Relaxed structures from a DFT study of SiClCH3 adsorbed on Ni(111)

They can include metastable forms and reference structures, such as a clean host or a free molecule. Learned potentials proposed many of the starting structures, and made any amorphous part.

A slab (CClH3Ni64Si, net moment 38.6 μB), relaxed in rev-vdW-DF2 with the first 32 atoms held:
70
Lattice="9.8909 0 0 -4.9455 8.5658 0 0 0 22.5" pbc="T T F"
Ni 0 0 6
Ni 2.473 0 6
Ni 4.946 0 6
Ni 7.418 0 6
Ni -1.236 2.141 6
Ni 1.236 2.141 6
Ni 3.709 2.141 6
Ni 6.182 2.141 6
Ni -2.473 4.283 6
Ni 0 4.283 6
Ni 2.473 4.283 6
Ni 4.946 4.283 6
Ni -3.709 6.424 6
Ni -1.236 6.424 6
Ni 1.236 6.424 6
Ni 3.709 6.424 6
Ni 0 1.428 8.019
Ni 2.473 1.428 8.019
Ni 4.946 1.428 8.019
Ni 7.418 1.428 8.019
Ni -1.236 3.569 8.019
Ni 1.236 3.569 8.019
Ni 3.709 3.569 8.019
Ni 6.182 3.569 8.019
Ni -2.473 5.71 8.019
Ni 0 5.71 8.019
Ni 2.473 5.71 8.019
Ni 4.946 5.71 8.019
Ni -3.709 7.852 8.019
Ni -1.236 7.852 8.019
Ni 1.236 7.852 8.019
Ni 3.709 7.852 8.019
Ni 3.715 0.711 10.032
Ni 6.195 0.713 10.037
Ni 8.663 0.714 10.016
Ni 4.949 2.852 10.031
Ni 7.418 2.856 10.018
Ni -1.23 4.989 10.03
Ni 1.242 4.994 10.032
Ni 3.712 4.994 10.032
Ni 6.187 4.993 10.03
Ni -2.47 7.137 10.029
Ni 0.008 7.137 10.032
Ni 2.485 7.143 10.038
Ni 4.952 7.13 10.018
Ni 1.241 0.72 10.05
Ni 0.013 2.846 10.051
Ni 2.465 2.845 10.056
Ni 3.729 2.135 12.025
Ni 6.18 2.149 12.032
Ni 8.622 2.171 12.035
Ni -2.471 4.286 12.028
Ni 0.003 4.305 12.024
Ni 2.482 4.292 12.024
Ni 4.951 4.28 12.031
Ni -3.699 6.415 12.027
Ni -1.225 6.424 12.029
Ni 1.25 6.433 12.03
Ni 3.721 6.41 12.033
Ni -2.444 8.546 12.024
Ni 4.961 8.514 12.036
Ni 0.02 8.562 12.031
Ni 7.435 0.003 12.059
Ni 1.252 2.143 12.155
Si 9.193 1.021 13.806
Cl 1.116 2.048 14.573
H 7.434 0.013 15.213
C 8.369 0.55 15.421
H 8.15 1.458 16.004
H 4.095 8.471 16.008

A slab (CClH3Ni64Si, net moment 38.6 μB), relaxed in rev-vdW-DF2 with the first 32 atoms held:
70
Lattice="9.8909 0 0 -4.9455 8.5658 0 0 0 22.5" pbc="T T F"
Ni 0 0 6
Ni 2.473 0 6
Ni 4.946 0 6
Ni 7.418 0 6
Ni -1.236 2.141 6
Ni 1.236 2.141 6
Ni 3.709 2.141 6
Ni 6.182 2.141 6
Ni -2.473 4.283 6
Ni 0 4.283 6
Ni 2.473 4.283 6
Ni 4.946 4.283 6
Ni -3.709 6.424 6
Ni -1.236 6.424 6
Ni 1.236 6.424 6
Ni 3.709 6.424 6
Ni 0 1.428 8.019
Ni 2.473 1.428 8.019
Ni 4.946 1.428 8.019
Ni 7.418 1.428 8.019
Ni -1.236 3.569 8.019
Ni 1.236 3.569 8.019
Ni 3.709 3.569 8.019
Ni 6.182 3.569 8.019
Ni -2.473 5.71 8.019
Ni 0 5.71 8.019
Ni 2.473 5.71 8.019
Ni 4.946 5.71 8.019
Ni -3.709 7.852 8.019
Ni -1.236 7.852 8.019
Ni 1.236 7.852 8.019
Ni 3.709 7.852 8.019
Ni 1.234 0.707 10.035
Ni 3.712 0.707 10.031
Ni 6.183 0.711 10.024
Ni 8.664 0.71 10.021
Ni 7.423 2.849 10.032
Ni 0.005 2.853 10.032
Ni 2.473 2.853 10.031
Ni 4.948 2.851 10.033
Ni -1.229 4.995 10.03
Ni 3.712 4.992 10.024
Ni 6.185 4.994 10.031
Ni -2.466 7.134 10.032
Ni 2.474 7.133 10.041
Ni 4.953 7.138 10.021
Ni 1.246 5.009 10.056
Ni 0.02 7.132 10.055
Ni 4.937 0.019 12.021
Ni 7.413 0.054 12.037
Ni -1.229 2.149 12.033
Ni 1.235 2.129 12.03
Ni 3.707 2.135 12.032
Ni 6.181 2.147 12.031
Ni -2.467 4.279 12.029
Ni 0.001 4.27 12.023
Ni 2.491 4.257 12.022
Ni 4.957 4.27 12.031
Ni -3.691 6.415 12.034
Ni -1.241 6.421 12.023
Ni 3.763 6.382 12.038
Ni -2.479 8.561 12.03
Ni 4.937 8.554 12.055
Ni 1.238 6.418 12.153
Si 3.175 7.534 13.801
Cl 1.365 6.495 14.565
H 4.928 8.551 15.207
C 3.994 8.011 15.416
H 8.265 0.09 16
H 4.217 7.107 16.003

A slab (CClH3Ni64Si, net moment 39.5 μB), relaxed in rev-vdW-DF2 with the first 32 atoms held:
70
Lattice="9.8909 0 0 -4.9455 8.5658 0 0 0 22.5" pbc="T T F"
Ni 0 0 6
Ni 2.473 0 6
Ni 4.946 0 6
Ni 7.418 0 6
Ni -1.236 2.141 6
Ni 1.236 2.141 6
Ni 3.709 2.141 6
Ni 6.182 2.141 6
Ni -2.473 4.283 6
Ni 0 4.283 6
Ni 2.473 4.283 6
Ni 4.946 4.283 6
Ni -3.709 6.424 6
Ni -1.236 6.424 6
Ni 1.236 6.424 6
Ni 3.709 6.424 6
Ni 0 1.428 8.019
Ni 2.473 1.428 8.019
Ni 4.946 1.428 8.019
Ni 7.418 1.428 8.019
Ni -1.236 3.569 8.019
Ni 1.236 3.569 8.019
Ni 3.709 3.569 8.019
Ni 6.182 3.569 8.019
Ni -2.473 5.71 8.019
Ni 0 5.71 8.019
Ni 2.473 5.71 8.019
Ni 4.946 5.71 8.019
Ni -3.709 7.852 8.019
Ni -1.236 7.852 8.019
Ni 1.236 7.852 8.019
Ni 3.709 7.852 8.019
Ni 1.241 0.711 10.027
Ni 3.713 0.708 10.027
Ni 6.186 0.711 10.028
Ni 8.659 0.709 10.029
Ni 0.003 2.853 10.03
Ni 2.477 2.853 10.03
Ni 4.952 2.853 10.026
Ni 7.421 2.854 10.029
Ni -1.233 4.994 10.027
Ni 1.24 4.995 10.031
Ni 3.713 4.995 10.027
Ni 6.187 5.005 10.05
Ni 0.002 7.136 10.027
Ni 2.479 7.137 10.029
Ni -2.479 7.129 10.053
Ni 4.96 7.129 10.053
Ni -0.004 0.014 12.017
Ni 2.482 0.013 12.02
Ni 7.42 0 12.029
Ni -1.233 2.139 12.03
Ni 1.239 2.146 12.025
Ni 3.714 2.142 12.023
Ni 6.186 2.136 12.027
Ni -2.456 4.267 12.019
Ni 0.007 4.279 12.03
Ni 2.472 4.279 12.028
Ni 4.937 4.265 12.012
Ni -1.214 6.42 12.017
Ni 1.24 6.423 12.03
Ni 3.694 6.422 12.02
Ni 0.008 8.563 12.025
Ni -3.707 6.424 12.152
Cl 6.032 6.078 14.501
H -1.75 8.396 14.453
H 1.618 0.634 14.576
C 2.431 0.181 15.182
H 2.878 0.961 15.816
Si -3.184 7.293 16.161
